Relaxed crystal structures

Th2(CN2)N2 (Cmce), relaxed in r2SCAN:
{"group": "Cmce", "cell": {"a": 12.332, "b": 5.772, "c": 5.764}, "sites": [["Th", "8d", 0.3443, 0, 0], ["N", "8e", 0.25, 0.2539, 0.25], ["C", "4a", 0, 0, 0], ["N", "8f", 0, 0.1493, 0.1525]]}

Th3Hf(CN2)2N4 (C2), relaxed in r2SCAN:
{"group": "C2", "cell": {"a": 5.694, "b": 12.121, "c": 5.646, "beta": 90.1}, "sites": [["Hf", "2a", 0, 0.336, 0], ["Th", "2a", 0, 0.6642, 0], ["Th", "2b", 0, 0.169, 0.5], ["Th", "2b", 0, 0.862, 0.5], ["N", "4c", 0.2491, 0.2654, 0.2435], ["N", "4c", 0.239, 0.2649, 0.7567], ["C", "2a", 0, 0.013, 0], ["C", "2b", 0, 0.5076, 0.5], ["N", "4c", 0.1447, 0.0135, 0.1617], ["N", "4c", 0.3593, 0.0081, 0.6651]]}

Th2(CN2)N2 (Cmce), relaxed in PBEsol:
{"group": "Cmce", "cell": {"a": 12.171, "b": 5.719, "c": 5.713}, "sites": [["Th", "8d", 0.3454, 0, 0], ["N", "8e", 0.25, 0.2534, 0.25], ["C", "4a", 0, 0, 0], ["N", "8f", 0, 0.1517, 0.1544]]}

Th2(CN2)N2 (P63/mmc), relaxed in r2SCAN:
{"group": "P6_3/mmc", "cell": {"a": 3.969, "c": 16.835}, "sites": [["Th", "4f", "1/3", "2/3", 0.0875], ["N", "4f", "1/3", "2/3", 0.9473], ["C", "2b", 0, 0, 0.25], ["N", "4e", 0, 0, 0.177]]}
